Relaxed crystal structures

Sn2O3 (R-3), relaxed in HSE06+D3:
{"group": "R-3", "cell": {"a": 5.29, "c": 20.183}, "sites": [["Sn", "6c", 0, 0, 0.1093], ["Sn", "6c", 0, 0, 0.3331], ["O", "18f", 0.0009, 0.3472, 0.0549]]}

Mg3AsP (R-3), relaxed in HSE06+D3:
{"group": "R-3", "cell": {"a": 6.64, "c": 15.974}, "sites": [["As", "6c", 0, 0, 0.3728], ["P", "6c", 0, 0, 0.1325], ["Mg", "18f", 0.2803, 0.0097, 0.2491]]}

Mg3PN (R-3), relaxed in HSE06+D3:
{"group": "R-3", "cell": {"a": 5.745, "c": 15.902}, "sites": [["P", "6c", 0, 0, 0.37], ["N", "6c", 0, 0, 0.1556], ["Mg", "18f", 0.3179, 0.0609, 0.2418]]}

CdSnO3 (R-3), relaxed in HSE06+D3:
{"group": "R-3", "cell": {"a": 5.434, "c": 14.876}, "sites": [["Cd", "6c", 0, 0, 0.3662], ["Sn", "6c", 0, 0, 0.1541], ["O", "18f", 0.3134, 0.0311, 0.2432]]}

AgAsO3 (R-3), relaxed in HSE06+D3:
{"group": "R-3", "cell": {"a": 4.86, "c": 17.043}, "sites": [["Ag", "6c", 0, 0, 0.3557], ["As", "6c", 0, 0, 0.1645], ["O", "18f", 0.3301, 0.0496, 0.2269]]}

HgGeO3 (R-3), relaxed in HSE06+D3:
{"group": "R-3", "cell": {"a": 5.119, "c": 15.325}, "sites": [["Hg", "6c", 0, 0, 0.3728], ["Ge", "6c", 0, 0, 0.1617], ["O", "18f", 0.3259, 0.057, 0.2357]]}

ZrTaN3 (R-3), relaxed in HSE06+D3:
{"group": "R-3", "cell": {"a": 5.343, "c": 14.318}, "sites": [["Zr", "6c", 0, 0, 0.3608], ["Ta", "6c", 0, 0, 0.1432], ["N", "18f", 0.3119, 0.0219, 0.2489]]}

HfTaN3 (R-3), relaxed in HSE06+D3:
{"group": "R-3", "cell": {"a": 5.324, "c": 14.335}, "sites": [["Hf", "6c", 0, 0, 0.3586], ["Ta", "6c", 0, 0, 0.1428], ["N", "18f", 0.3112, 0.019, 0.2489]]}

ScWN3 (R-3), relaxed in r2SCAN:
{"group": "R-3", "cell": {"a": 5.271, "c": 14.533}, "sites": [["Sc", "6c", 0, 0, 0.3553], ["W", "6c", 0, 0, 0.1401], ["N", "18f", 0.3227, 0.0349, 0.2472]]}

YWN3 (R-3), relaxed in r2SCAN:
{"group": "R-3", "cell": {"a": 5.431, "c": 15.048}, "sites": [["Y", "6c", 0, 0, 0.3646], ["W", "6c", 0, 0, 0.1423], ["N", "18f", 0.3254, 0.0589, 0.2448]]}

HfNbN3 (R-3), relaxed in HSE06+D3:
{"group": "R-3", "cell": {"a": 5.323, "c": 14.315}, "sites": [["Hf", "6c", 0, 0, 0.358], ["Nb", "6c", 0, 0, 0.1401], ["N", "18f", 0.3128, 0.0199, 0.2492]]}
